Relaxed structures from a DFT study of a neutral N atom on C's site in H-covered diamond(001)-2×1

They can include metastable forms and reference structures, such as a clean host or a free molecule. Learned potentials proposed many of the starting structures, and made any amorphous part.

A slab (C223H32N, net moment 1 μB), relaxed in r2SCAN+rVV10 with the first 48 atoms held:
256
Lattice="10.0618 0 0 0 10.0618 0 0 0 25" pbc="T T F"
H 1.184 0 6
H 3.847 0 6
H 6.215 0 6
H 8.878 0 6
H 1.184 2.515 6
H 3.847 2.515 6
H 6.215 2.515 6
H 8.878 2.515 6
H 1.184 5.031 6
H 3.847 5.031 6
H 6.215 5.031 6
H 8.878 5.031 6
H 1.184 7.546 6
H 3.847 7.546 6
H 6.215 7.546 6
H 8.878 7.546 6
C 0.8 0 7.01
C 4.231 0 7.01
C 5.831 0 7.01
C 9.262 0 7.01
C 0.8 2.515 7.01
C 4.231 2.515 7.01
C 5.831 2.515 7.01
C 9.262 2.515 7.01
C 0.8 5.031 7.01
C 4.231 5.031 7.01
C 5.831 5.031 7.01
C 9.262 5.031 7.01
C 0.8 7.546 7.01
C 4.231 7.546 7.01
C 5.831 7.546 7.01
C 9.262 7.546 7.01
C 1.258 1.258 7.785
C 3.773 1.258 7.785
C 6.289 1.258 7.785
C 8.804 1.258 7.785
C 1.258 3.773 7.785
C 3.773 3.773 7.785
C 6.289 3.773 7.785
C 8.804 3.773 7.785
C 1.258 6.289 7.785
C 3.773 6.289 7.785
C 6.289 6.289 7.785
C 8.804 6.289 7.785
C 1.258 8.804 7.785
C 3.773 8.804 7.785
C 6.289 8.804 7.785
C 8.804 8.804 7.785
C 2.515 1.258 8.623
C 7.546 1.258 8.623
C 2.515 3.773 8.623
C 7.546 3.773 8.623
C 2.515 6.289 8.623
C 7.546 6.289 8.623
C 2.515 8.804 8.623
C 7.546 8.804 8.624
C 0 1.258 8.782
C 5.031 1.258 8.782
C 0 3.773 8.782
C 5.031 3.773 8.782
C 0 6.289 8.782
C 5.031 6.289 8.782
C 0 8.804 8.782
C 5.031 8.804 8.782
C 2.515 0 9.546
C 7.546 0 9.547
C 2.515 2.515 9.546
C 7.546 2.515 9.546
C 2.515 5.031 9.546
C 7.546 5.031 9.546
C 2.515 7.546 9.546
C 7.546 7.547 9.547
C 0 0 9.633
C 5.031 0 9.633
C 0 2.515 9.633
C 5.031 2.515 9.633
C 0 5.031 9.633
C 5.031 5.031 9.633
C 0 7.547 9.633
C 5.031 7.546 9.633
C 1.269 0 10.481
C 3.762 0 10.481
C 6.3 0 10.481
C 8.793 0 10.481
C 1.269 2.515 10.481
C 3.762 2.515 10.481
C 6.3 2.515 10.481
C 8.793 2.515 10.481
C 1.269 5.031 10.481
C 3.762 5.031 10.481
C 6.3 5.031 10.481
C 8.793 5.031 10.481
C 1.269 7.547 10.481
C 3.762 7.547 10.481
C 6.3 7.547 10.481
C 8.793 7.547 10.481
C 1.27 1.257 11.37
C 3.76 1.257 11.37
C 6.302 1.257 11.37
C 8.791 1.257 11.37
C 1.27 3.773 11.37
C 3.76 3.773 11.37
C 6.302 3.773 11.37
C 8.791 3.773 11.37
C 1.27 6.289 11.37
C 3.76 6.289 11.37
C 6.302 6.289 11.37
C 8.791 6.289 11.37
C 1.27 8.804 11.371
C 3.76 8.804 11.37
C 6.302 8.804 11.37
C 8.791 8.804 11.371
C 0 1.257 12.258
C 2.515 1.257 12.262
C 5.031 1.257 12.257
C 7.547 1.257 12.262
C 0 3.773 12.258
C 2.515 3.773 12.261
C 5.031 3.773 12.257
C 7.547 3.773 12.262
C 0 6.289 12.258
C 2.515 6.289 12.262
C 5.031 6.289 12.257
C 7.547 6.289 12.262
C 0 8.804 12.259
C 2.515 8.804 12.263
C 5.031 8.804 12.258
C 7.546 8.804 12.263
C 2.515 0 13.147
C 7.547 0 13.147
C 2.515 2.515 13.145
C 7.547 2.515 13.145
C 2.515 5.031 13.145
C 7.547 5.031 13.145
C 2.515 7.547 13.147
C 7.547 7.547 13.147
C 0 0 13.154
C 5.031 0 13.153
C 0 2.515 13.152
C 5.031 2.515 13.151
C 0 5.031 13.152
C 5.031 5.031 13.151
C 0 7.546 13.154
C 5.031 7.547 13.153
C 1.273 0 14.041
C 3.758 -0.001 14.039
C 6.303 -0.001 14.04
C 8.789 0 14.041
C 1.272 2.515 14.039
C 3.758 2.514 14.037
C 6.304 2.514 14.037
C 8.79 2.515 14.039
C 1.272 5.031 14.039
C 3.758 5.032 14.037
C 6.304 5.032 14.037
C 8.79 5.031 14.039
C 1.273 7.547 14.041
C 3.758 7.547 14.039
C 6.303 7.547 14.04
C 8.789 7.547 14.041
C 1.271 1.259 14.93
C 3.759 1.257 14.928
C 6.304 1.257 14.928
C 8.791 1.258 14.929
C 1.269 3.773 14.926
C 3.758 3.773 14.923
C 6.305 3.773 14.923
C 8.791 3.773 14.927
C 1.271 6.288 14.93
C 3.759 6.289 14.928
C 6.304 6.29 14.928
C 8.791 6.289 14.929
C 1.272 8.804 14.931
C 3.759 8.804 14.931
C 6.302 8.804 14.931
C 8.79 8.804 14.931
C 0 1.258 15.768
C 5.031 1.253 15.763
C 0 3.773 15.767
C 5.032 3.773 15.755
C 0 6.289 15.768
C 5.031 6.293 15.763
C 0 8.804 15.769
C 5.03 8.804 15.769
C 2.517 1.257 15.876
C 7.546 1.257 15.876
C 2.513 3.773 15.869
C 7.548 3.773 15.872
C 2.517 6.29 15.876
C 7.546 6.29 15.876
C 2.516 8.804 15.878
C 7.546 8.804 15.878
C 0 0 16.62
C 5.03 0 16.622
C 0 2.516 16.618
C 5.035 2.516 16.605
C 0 5.031 16.618
C 5.035 5.031 16.605
C 0 7.546 16.62
C 5.03 7.546 16.622
C 2.514 0.001 16.806
C 7.546 0 16.805
C 2.509 2.523 16.8
C 7.55 2.517 16.798
C 2.509 5.023 16.8
C 7.55 5.029 16.798
C 2.514 7.545 16.806
C 7.546 7.546 16.805
C 1.166 0.001 17.613
C 3.861 0.004 17.613
C 6.197 0 17.613
C 8.895 0 17.613
C 1.164 2.517 17.614
C 3.87 2.509 17.582
C 6.197 2.512 17.605
C 8.895 2.516 17.611
C 1.164 5.029 17.614
C 3.87 5.038 17.582
C 6.197 5.034 17.605
C 8.895 5.031 17.611
C 1.166 7.546 17.613
C 3.861 7.542 17.613
C 6.197 7.546 17.613
C 8.895 7.546 17.613
C 0.811 1.258 18.425
C 4.225 1.271 18.429
C 5.841 1.26 18.425
C 9.251 1.258 18.423
C 0.807 3.773 18.427
N 4.224 3.773 18.362
C 5.851 3.773 18.39
C 9.248 3.773 18.423
C 0.811 6.288 18.425
C 4.225 6.276 18.429
C 5.841 6.286 18.425
C 9.251 6.288 18.423
C 0.812 8.804 18.424
C 4.219 8.804 18.43
C 5.841 8.804 18.427
C 9.251 8.804 18.424
H 1.239 1.266 19.432
H 3.791 1.3 19.432
H 6.265 1.272 19.433
H 8.825 1.261 19.431
H 1.244 3.773 19.432
H 3.824 3.773 19.359
H 6.132 3.773 19.45
H 8.82 3.773 19.431
H 3.791 6.246 19.432
H 1.239 6.281 19.432
H 6.265 6.275 19.433
H 8.825 6.285 19.431
H 1.238 8.804 19.431
H 3.792 8.804 19.436
H 6.269 8.804 19.433
H 8.824 8.804 19.431

A slab (C223H32N, net moment 1 μB), relaxed in r2SCAN+rVV10 with the first 48 atoms held:
256
Lattice="10.0618 0 0 0 10.0618 0 0 0 25" pbc="T T F"
H 1.184 0 6
H 3.847 0 6
H 6.215 0 6
H 8.878 0 6
H 1.184 2.515 6
H 3.847 2.515 6
H 6.215 2.515 6
H 8.878 2.515 6
H 1.184 5.031 6
H 3.847 5.031 6
H 6.215 5.031 6
H 8.878 5.031 6
H 1.184 7.546 6
H 3.847 7.546 6
H 6.215 7.546 6
H 8.878 7.546 6
C 0.8 0 7.01
C 4.231 0 7.01
C 5.831 0 7.01
C 9.262 0 7.01
C 0.8 2.515 7.01
C 4.231 2.515 7.01
C 5.831 2.515 7.01
C 9.262 2.515 7.01
C 0.8 5.031 7.01
C 4.231 5.031 7.01
C 5.831 5.031 7.01
C 9.262 5.031 7.01
C 0.8 7.546 7.01
C 4.231 7.546 7.01
C 5.831 7.546 7.01
C 9.262 7.546 7.01
C 1.258 1.258 7.785
C 3.773 1.258 7.785
C 6.289 1.258 7.785
C 8.804 1.258 7.785
C 1.258 3.773 7.785
C 3.773 3.773 7.785
C 6.289 3.773 7.785
C 8.804 3.773 7.785
C 1.258 6.289 7.785
C 3.773 6.289 7.785
C 6.289 6.289 7.785
C 8.804 6.289 7.785
C 1.258 8.804 7.785
C 3.773 8.804 7.785
C 6.289 8.804 7.785
C 8.804 8.804 7.785
C 2.515 1.258 8.623
C 7.546 1.258 8.623
C 2.515 3.773 8.623
C 7.546 3.773 8.623
C 2.515 6.289 8.623
C 7.546 6.289 8.623
C 2.515 8.804 8.623
C 7.546 8.804 8.623
C 0 1.258 8.781
C 5.031 1.258 8.781
C 0 3.773 8.781
C 5.031 3.773 8.781
C 0 6.289 8.782
C 5.031 6.289 8.781
C 0 8.804 8.782
C 5.031 8.804 8.781
C 2.515 0 9.546
C 7.546 0 9.546
C 2.515 2.515 9.546
C 7.546 2.515 9.546
C 2.515 5.031 9.546
C 7.546 5.031 9.546
C 2.515 7.546 9.546
C 7.546 7.546 9.547
C 0 0 9.633
C 5.031 0 9.633
C 0 2.515 9.633
C 5.031 2.515 9.633
C 0 5.031 9.633
C 5.031 5.031 9.633
C 0 7.546 9.633
C 5.031 7.546 9.633
C 1.269 0 10.481
C 3.762 0 10.48
C 6.3 0 10.481
C 8.793 0 10.481
C 1.269 2.515 10.48
C 3.762 2.515 10.48
C 6.3 2.515 10.481
C 8.793 2.516 10.481
C 1.269 5.031 10.481
C 3.762 5.031 10.48
C 6.3 5.031 10.481
C 8.793 5.031 10.481
C 1.269 7.546 10.481
C 3.762 7.546 10.481
C 6.3 7.546 10.481
C 8.793 7.546 10.481
C 1.27 1.258 11.369
C 3.76 1.258 11.369
C 6.302 1.258 11.37
C 8.791 1.258 11.37
C 1.27 3.773 11.369
C 3.76 3.773 11.369
C 6.302 3.773 11.37
C 8.791 3.773 11.37
C 1.27 6.289 11.37
C 3.76 6.289 11.37
C 6.302 6.289 11.37
C 8.791 6.288 11.371
C 1.27 8.804 11.37
C 3.76 8.804 11.37
C 6.302 8.804 11.37
C 8.791 8.804 11.371
C 0 1.257 12.258
C 2.515 1.257 12.261
C 5.031 1.257 12.257
C 7.546 1.257 12.262
C 0 3.774 12.258
C 2.515 3.774 12.261
C 5.031 3.774 12.257
C 7.546 3.773 12.262
C 0 6.289 12.258
C 2.515 6.289 12.262
C 5.031 6.289 12.258
C 7.546 6.289 12.263
C 0 8.804 12.258
C 2.515 8.804 12.262
C 5.031 8.804 12.258
C 7.546 8.804 12.263
C 2.515 0 13.145
C 7.547 0 13.147
C 2.515 2.516 13.143
C 7.547 2.515 13.146
C 2.515 5.031 13.145
C 7.547 5.031 13.147
C 2.515 7.546 13.146
C 7.546 7.546 13.147
C 0 0 13.153
C 5.031 0 13.152
C -0.001 2.516 13.151
C 5.032 2.515 13.15
C 0 5.031 13.153
C 5.031 5.031 13.152
C -0.001 7.546 13.154
C 5.031 7.546 13.153
C 6.303 -0.001 14.04
C 8.79 0 14.041
C 1.272 2.515 14.037
C 3.758 2.515 14.035
C 6.304 2.515 14.038
C 8.79 2.515 14.04
C 1.273 5.032 14.039
C 3.758 5.033 14.037
C 6.303 5.032 14.04
C 8.79 5.031 14.041
C 1.272 7.546 14.04
C 3.758 7.546 14.039
C 6.303 7.546 14.04
C 8.789 7.546 14.041
C 1.273 10.061 14.039
C 3.758 10.06 14.037
C 1.269 1.259 14.926
C 3.759 1.257 14.922
C 6.306 1.26 14.928
C 8.791 1.258 14.929
C 1.269 3.772 14.926
C 3.759 3.774 14.922
C 6.306 3.771 14.928
C 8.791 3.773 14.929
C 1.271 6.289 14.93
C 3.758 6.29 14.929
C 6.303 6.289 14.931
C 8.79 6.289 14.931
C 1.271 8.804 14.93
C 3.758 8.803 14.929
C 6.303 8.803 14.931
C 8.79 8.804 14.931
C 0.002 1.257 15.768
C 5.027 1.252 15.762
C 0.002 3.774 15.768
C 5.027 3.779 15.762
C 0 6.289 15.768
C 5.03 6.291 15.766
C 0 8.804 15.768
C 5.03 8.801 15.766
C 2.518 1.253 15.87
C 7.548 1.257 15.876
C 2.518 3.778 15.87
C 7.548 3.774 15.876
C 2.515 6.29 15.875
C 7.546 6.289 15.878
C 2.515 8.803 15.875
C 7.546 8.804 15.878
C 0 -0.001 16.619
C 0.005 2.515 16.617
C 5.05 2.515 16.599
C 0 5.032 16.619
C 5.031 5.034 16.615
C -0.001 7.546 16.62
C 5.029 7.546 16.623
C 5.031 10.058 16.615
C 2.511 -0.001 16.801
C 7.548 0.001 16.805
C 2.496 2.515 16.771
C 7.553 2.515 16.799
C 2.511 5.032 16.802
C 7.548 5.03 16.805
C 2.514 7.546 16.806
C 7.546 7.546 16.806
C 3.859 0.006 17.599
C 8.896 0 17.614
C 1.178 2.515 17.624
N 3.885 2.515 17.573
C 6.198 2.515 17.607
C 8.902 2.515 17.615
C 1.167 5.032 17.612
C 3.859 5.025 17.599
C 6.196 5.032 17.609
C 8.897 5.03 17.614
C 1.166 7.546 17.612
C 3.86 7.546 17.615
C 6.196 7.546 17.614
C 8.895 7.546 17.614
C 1.166 10.06 17.612
C 6.196 10.061 17.609
C 0.816 1.254 18.428
C 4.227 1.265 18.399
C 5.831 1.261 18.414
C 9.256 1.258 18.425
C 0.816 3.777 18.428
C 4.227 3.766 18.399
C 5.831 3.77 18.414
C 9.256 3.773 18.425
C 0.812 6.29 18.425
C 4.221 6.281 18.431
C 5.84 6.287 18.426
C 9.252 6.289 18.425
C 0.812 8.803 18.425
C 4.221 8.812 18.431
C 5.84 8.806 18.426
C 9.252 8.804 18.425
H 1.237 1.253 19.438
H 6.229 1.276 19.434
H 8.833 1.261 19.435
H 3.756 1.362 19.382
H 3.756 3.669 19.382
H 1.237 3.778 19.438
H 6.23 3.755 19.434
H 8.833 3.77 19.435
H 1.238 6.287 19.432
H 3.793 6.276 19.438
H 6.267 6.282 19.433
H 8.827 6.287 19.433
H 1.238 8.806 19.432
H 3.793 8.818 19.437
H 6.267 8.811 19.433
H 8.827 8.806 19.433

A slab (C223H32N, net moment 1 μB), relaxed in r2SCAN+rVV10 with the first 48 atoms held:
256
Lattice="10.0618 0 0 0 10.0618 0 0 0 25" pbc="T T F"
H 1.184 0 6
H 3.847 0 6
H 6.215 0 6
H 8.878 0 6
H 1.184 2.515 6
H 3.847 2.515 6
H 6.215 2.515 6
H 8.878 2.515 6
H 1.184 5.031 6
H 3.847 5.031 6
H 6.215 5.031 6
H 8.878 5.031 6
H 1.184 7.546 6
H 3.847 7.546 6
H 6.215 7.546 6
H 8.878 7.546 6
C 0.8 0 7.01
C 4.231 0 7.01
C 5.831 0 7.01
C 9.262 0 7.01
C 0.8 2.515 7.01
C 4.231 2.515 7.01
C 5.831 2.515 7.01
C 9.262 2.515 7.01
C 0.8 5.031 7.01
C 4.231 5.031 7.01
C 5.831 5.031 7.01
C 9.262 5.031 7.01
C 0.8 7.546 7.01
C 4.231 7.546 7.01
C 5.831 7.546 7.01
C 9.262 7.546 7.01
C 1.258 1.258 7.785
C 3.773 1.258 7.785
C 6.289 1.258 7.785
C 8.804 1.258 7.785
C 1.258 3.773 7.785
C 3.773 3.773 7.785
C 6.289 3.773 7.785
C 8.804 3.773 7.785
C 1.258 6.289 7.785
C 3.773 6.289 7.785
C 6.289 6.289 7.785
C 8.804 6.289 7.785
C 1.258 8.804 7.785
C 3.773 8.804 7.785
C 6.289 8.804 7.785
C 8.804 8.804 7.785
C 2.515 1.258 8.623
C 7.546 1.258 8.624
C 2.515 3.773 8.623
C 7.546 3.773 8.623
C 2.515 6.289 8.623
C 7.546 6.289 8.623
C 2.515 8.804 8.623
C 7.546 8.804 8.624
C 0 1.258 8.782
C 5.031 1.258 8.782
C 0 3.773 8.781
C 5.031 3.773 8.781
C 0 6.288 8.781
C 5.031 6.289 8.781
C 0 8.804 8.782
C 5.031 8.804 8.782
C 2.516 0 9.546
C 7.546 0 9.546
C 2.515 2.516 9.546
C 7.546 2.516 9.546
C 2.516 5.031 9.546
C 7.546 5.031 9.547
C 2.516 7.546 9.546
C 7.546 7.546 9.546
C 0 0 9.633
C 5.031 0 9.633
C 0 2.516 9.633
C 5.031 2.516 9.633
C 0 5.031 9.633
C 5.031 5.031 9.633
C 0 7.546 9.633
C 5.031 7.546 9.633
C 1.269 0 10.48
C 3.762 0 10.48
C 6.3 0 10.481
C 8.792 0 10.481
C 1.269 2.516 10.48
C 3.762 2.516 10.481
C 6.3 2.516 10.481
C 8.792 2.516 10.481
C 1.269 5.031 10.481
C 3.762 5.031 10.481
C 6.3 5.031 10.481
C 8.792 5.031 10.481
C 1.269 7.546 10.481
C 3.762 7.546 10.481
C 6.3 7.546 10.481
C 8.792 7.545 10.481
C 1.27 1.258 11.369
C 3.76 1.258 11.369
C 6.302 1.259 11.37
C 8.791 1.259 11.369
C 1.271 3.774 11.37
C 3.761 3.774 11.37
C 6.301 3.774 11.371
C 8.791 3.774 11.371
C 1.271 6.288 11.371
C 3.761 6.288 11.371
C 6.302 6.288 11.371
C 8.791 6.287 11.371
C 1.27 8.803 11.369
C 3.761 8.803 11.369
C 6.302 8.803 11.369
C 8.791 8.803 11.369
C -0.001 1.258 12.256
C 2.515 1.258 12.26
C 5.031 1.259 12.256
C 7.546 1.26 12.262
C 0 3.774 12.258
C 2.516 3.774 12.262
C 5.031 3.775 12.259
C 7.546 3.775 12.264
C 0 6.287 12.259
C 2.516 6.288 12.263
C 5.032 6.288 12.259
C 7.546 6.288 12.264
C -0.001 8.802 12.255
C 2.516 8.802 12.26
C 5.032 8.803 12.256
C 7.546 8.804 12.261
C 5.032 0 13.148
C 7.546 0.002 13.143
C 2.515 2.517 13.144
C 7.545 2.519 13.148
C 2.517 5.031 13.149
C 2.517 7.544 13.146
C 7.547 7.546 13.147
C 2.514 10.06 13.14
C 10.059 10.06 13.147
C -0.001 2.517 13.152
C 5.031 2.518 13.152
C 0.001 5.03 13.156
C 5.031 5.032 13.156
C 7.546 5.03 13.151
C 0.001 7.544 13.152
C 5.032 7.545 13.153
C 6.304 0.003 14.034
C 8.788 0.002 14.037
C 1.271 2.514 14.036
C 3.759 2.518 14.037
C 6.301 2.52 14.042
C 8.789 2.518 14.04
C 1.276 5.028 14.044
C 3.76 5.033 14.044
C 6.301 5.032 14.047
C 8.791 5.032 14.042
C 1.274 7.542 14.04
C 3.76 7.544 14.04
C 6.304 7.547 14.04
C 8.791 7.547 14.039
C 1.266 10.056 14.028
C 3.759 10.06 14.03
C 1.262 1.248 14.911
C 3.757 1.256 14.914
C 6.302 1.262 14.924
C 8.787 1.261 14.928
C 1.276 3.77 14.934
C 3.759 3.778 14.934
C 6.297 3.775 14.943
C 8.79 3.774 14.933
C 1.279 6.283 14.936
C 3.764 6.287 14.938
C 6.304 6.29 14.935
C 8.795 6.291 14.929
C 1.269 8.8 14.921
C 3.759 8.804 14.921
C 6.305 8.809 14.923
C 8.79 8.807 14.926
C 2.497 1.237 15.839
C 5.031 1.262 15.753
C 10.059 1.255 15.761
C 0.004 3.772 15.769
C 5.015 3.785 15.789
C 0.006 6.287 15.768
C 5.034 6.292 15.78
C 0 8.803 15.763
C 5.034 8.811 15.754
C 7.541 1.265 15.875
C 2.528 3.766 15.885
C 7.545 3.779 15.881
C 2.528 6.28 15.89
C 7.554 6.297 15.873
C 2.511 8.798 15.862
C 7.547 8.813 15.872
C 5.028 0.006 16.601
C 0.004 2.511 16.615
C 4.998 2.523 16.623
C 0.01 5.029 16.621
C 0.004 7.546 16.617
C 5.037 7.565 16.611
C 10.058 10.06 16.613
C 5.039 5.039 16.656
C 7.541 0.013 16.802
C 2.518 2.471 16.756
C 7.532 2.522 16.806
C 2.536 5.016 16.841
C 7.56 5.045 16.801
C 2.521 7.549 16.799
C 7.552 7.56 16.797
C 2.505 10.05 16.779
N 3.812 2.404 17.486
C 6.184 0.023 17.605
C 8.891 0.002 17.608
C 1.182 2.503 17.608
C 6.161 2.542 17.626
C 8.894 2.515 17.614
C 1.179 5.026 17.617
C 8.906 5.032 17.61
C 6.236 5.064 17.617
C 1.173 7.546 17.609
C 8.898 7.549 17.608
C 3.871 7.582 17.598
C 6.209 7.577 17.602
C 1.165 10.057 17.601
C 3.848 10.057 17.58
C 3.902 5.068 17.694
C 4.16 1.268 18.341
C 0.815 1.25 18.416
C 5.784 1.283 18.41
C 9.252 1.256 18.419
C 0.827 3.766 18.419
C 9.262 3.771 18.421
C 0.818 6.288 18.422
C 5.866 6.337 18.418
C 9.257 6.29 18.42
C 4.238 6.366 18.424
C 0.813 8.803 18.416
C 4.215 8.83 18.406
C 5.839 8.833 18.413
C 9.251 8.805 18.417
C 5.905 3.834 18.473
C 4.424 4.077 18.722
H 3.683 1.349 19.325
H 1.244 1.245 19.423
H 6.157 1.277 19.439
H 8.825 1.254 19.428
H 1.26 3.762 19.425
H 6.486 3.791 19.403
H 8.84 3.773 19.43
H 1.248 6.293 19.429
H 6.295 6.344 19.425
H 8.825 6.289 19.426
H 3.819 6.392 19.434
H 1.244 8.809 19.422
H 3.778 8.828 19.41
H 6.265 8.833 19.421
H 8.822 8.803 19.425
H 3.928 3.894 19.667

A slab (C223H32N, net moment 1 μB), relaxed in r2SCAN+rVV10 with the first 48 atoms held:
256
Lattice="10.0618 0 0 0 10.0618 0 0 0 25" pbc="T T F"
H 1.184 0 6
H 3.847 0 6
H 6.215 0 6
H 8.878 0 6
H 1.184 2.515 6
H 3.847 2.515 6
H 6.215 2.515 6
H 8.878 2.515 6
H 1.184 5.031 6
H 3.847 5.031 6
H 6.215 5.031 6
H 8.878 5.031 6
H 1.184 7.546 6
H 3.847 7.546 6
H 6.215 7.546 6
H 8.878 7.546 6
C 0.8 0 7.01
C 4.231 0 7.01
C 5.831 0 7.01
C 9.262 0 7.01
C 0.8 2.515 7.01
C 4.231 2.515 7.01
C 5.831 2.515 7.01
C 9.262 2.515 7.01
C 0.8 5.031 7.01
C 4.231 5.031 7.01
C 5.831 5.031 7.01
C 9.262 5.031 7.01
C 0.8 7.546 7.01
C 4.231 7.546 7.01
C 5.831 7.546 7.01
C 9.262 7.546 7.01
C 1.258 1.258 7.785
C 3.773 1.258 7.785
C 6.289 1.258 7.785
C 8.804 1.258 7.785
C 1.258 3.773 7.785
C 3.773 3.773 7.785
C 6.289 3.773 7.785
C 8.804 3.773 7.785
C 1.258 6.289 7.785
C 3.773 6.289 7.785
C 6.289 6.289 7.785
C 8.804 6.289 7.785
C 1.258 8.804 7.785
C 3.773 8.804 7.785
C 6.289 8.804 7.785
C 8.804 8.804 7.785
C 2.515 1.258 8.623
C 7.546 1.258 8.623
C 2.515 3.773 8.623
C 7.546 3.773 8.623
C 2.515 6.289 8.623
C 7.546 6.289 8.623
C 2.515 8.804 8.623
C 7.546 8.804 8.623
C 0 1.258 8.781
C 5.031 1.258 8.781
C 0 3.773 8.781
C 5.031 3.773 8.781
C 0 6.289 8.782
C 5.031 6.289 8.782
C 0 8.804 8.782
C 5.031 8.804 8.781
C 2.515 0 9.546
C 7.546 0 9.546
C 2.515 2.515 9.546
C 7.546 2.515 9.546
C 2.515 5.031 9.546
C 7.546 5.031 9.546
C 2.515 7.546 9.546
C 7.546 7.546 9.547
C 0 0 9.633
C 5.031 0 9.633
C 0 2.515 9.633
C 5.031 2.515 9.633
C 0 5.031 9.633
C 5.031 5.031 9.633
C 0 7.546 9.633
C 5.031 7.546 9.633
C 1.269 0 10.48
C 3.762 0 10.48
C 6.3 0 10.481
C 8.793 0 10.481
C 1.269 2.515 10.48
C 3.762 2.515 10.48
C 6.3 2.515 10.481
C 8.793 2.516 10.481
C 1.269 5.031 10.48
C 3.762 5.031 10.48
C 6.3 5.031 10.481
C 8.793 5.031 10.481
C 1.269 7.546 10.481
C 3.762 7.546 10.481
C 6.3 7.546 10.481
C 8.793 7.546 10.481
C 1.27 1.258 11.369
C 3.761 1.258 11.369
C 6.302 1.258 11.37
C 8.791 1.258 11.37
C 1.27 3.773 11.369
C 3.761 3.773 11.369
C 6.302 3.773 11.37
C 8.791 3.773 11.37
C 1.27 6.289 11.37
C 3.761 6.289 11.37
C 6.302 6.288 11.371
C 8.791 6.288 11.371
C 1.27 8.804 11.37
C 3.761 8.804 11.37
C 6.302 8.804 11.371
C 8.791 8.804 11.371
C 0 1.258 12.257
C 2.515 1.257 12.26
C 5.031 1.258 12.257
C 7.546 1.257 12.262
C 0 3.773 12.257
C 2.515 3.774 12.26
C 5.031 3.773 12.257
C 7.546 3.773 12.262
C 0 6.289 12.258
C 2.515 6.289 12.261
C 5.031 6.289 12.258
C 7.546 6.289 12.263
C 0 8.804 12.258
C 2.515 8.804 12.261
C 5.031 8.804 12.258
C 7.546 8.804 12.263
C 2.515 0 13.145
C 7.546 0 13.146
C 2.515 2.516 13.143
C 7.546 2.515 13.145
C 2.515 5.031 13.145
C 7.546 5.031 13.146
C 2.515 7.546 13.145
C 7.546 7.546 13.147
C -0.001 0.001 13.154
C 5.032 0.001 13.154
C 5.033 2.515 13.151
C 10.06 2.516 13.151
C -0.001 5.03 13.154
C 5.032 5.03 13.154
C -0.001 7.546 13.153
C 5.032 7.546 13.153
C 6.304 -0.001 14.04
C 8.789 -0.001 14.04
C 1.272 2.516 14.035
C 3.758 2.516 14.035
C 6.304 2.515 14.039
C 8.788 2.515 14.039
C 1.274 5.033 14.039
C 3.756 5.033 14.039
C 6.304 5.032 14.04
C 8.789 5.032 14.04
C 1.272 7.546 14.038
C 3.759 7.546 14.038
C 6.304 7.546 14.041
C 8.789 7.546 14.041
C 1.274 10.059 14.039
C 3.756 10.059 14.039
C 1.268 1.262 14.927
C 3.763 1.262 14.927
C 6.304 1.258 14.928
C 8.788 1.258 14.928
C 1.268 3.769 14.927
C 3.763 3.769 14.927
C 6.304 3.773 14.928
C 8.788 3.773 14.928
C 1.271 6.29 14.928
C 3.76 6.29 14.928
C 6.303 6.289 14.931
C 8.789 6.289 14.931
C 1.271 8.803 14.928
C 3.76 8.803 14.928
C 6.303 8.804 14.931
C 8.789 8.804 14.931
C 5.033 1.255 15.765
C 10.06 1.255 15.765
C 5.033 3.776 15.765
C 10.06 3.776 15.765
C 0 6.29 15.767
C 5.031 6.29 15.767
C 0 8.803 15.767
C 5.031 8.803 15.766
C 2.515 1.241 15.861
C 7.546 1.257 15.879
C 2.515 3.79 15.861
C 7.546 3.774 15.879
C 2.515 6.29 15.869
C 7.546 6.289 15.88
C 2.515 8.803 15.869
C 7.546 8.804 15.88
C 5.032 2.515 16.608
C 10.061 2.515 16.608
C 0 5.033 16.617
C 5.031 5.033 16.617
C 0 7.546 16.619
C 5.03 7.546 16.619
C 0 10.06 16.617
C 5.031 10.06 16.617
C 2.515 0 16.805
C 7.546 0.002 16.807
N 2.515 2.515 16.793
C 7.546 2.515 16.804
C 2.515 5.03 16.806
C 7.546 5.029 16.807
C 2.515 7.546 16.804
C 7.546 7.546 16.807
C 6.193 0 17.614
C 8.9 0 17.614
C 1.15 2.515 17.609
C 3.881 2.515 17.609
C 6.191 2.515 17.612
C 8.902 2.515 17.613
C 1.17 5.034 17.606
C 3.861 5.034 17.606
C 6.193 5.031 17.614
C 8.9 5.031 17.614
C 1.169 7.546 17.61
C 3.862 7.546 17.61
C 6.196 7.546 17.614
C 8.897 7.546 17.614
C 1.169 10.059 17.606
C 3.861 10.059 17.606
C 0.83 1.253 18.417
C 4.201 1.253 18.417
C 5.829 1.259 18.422
C 9.264 1.259 18.422
C 0.83 3.778 18.417
C 4.201 3.778 18.417
C 5.829 3.772 18.422
C 9.264 3.772 18.422
C 0.815 6.289 18.423
C 4.216 6.289 18.423
C 5.837 6.288 18.425
C 9.256 6.288 18.425
C 0.815 8.804 18.423
C 4.216 8.804 18.423
C 5.837 8.804 18.425
C 9.256 8.804 18.425
H 1.26 1.265 19.424
H 3.771 1.265 19.423
H 6.239 1.264 19.436
H 8.853 1.264 19.436
H 1.26 3.766 19.424
H 3.771 3.766 19.423
H 6.239 3.767 19.436
H 8.854 3.767 19.437
H 1.244 6.286 19.43
H 3.787 6.286 19.43
H 6.26 6.287 19.434
H 8.833 6.286 19.434
H 1.244 8.807 19.43
H 3.787 8.807 19.43
H 6.26 8.807 19.434
H 8.833 8.806 19.434
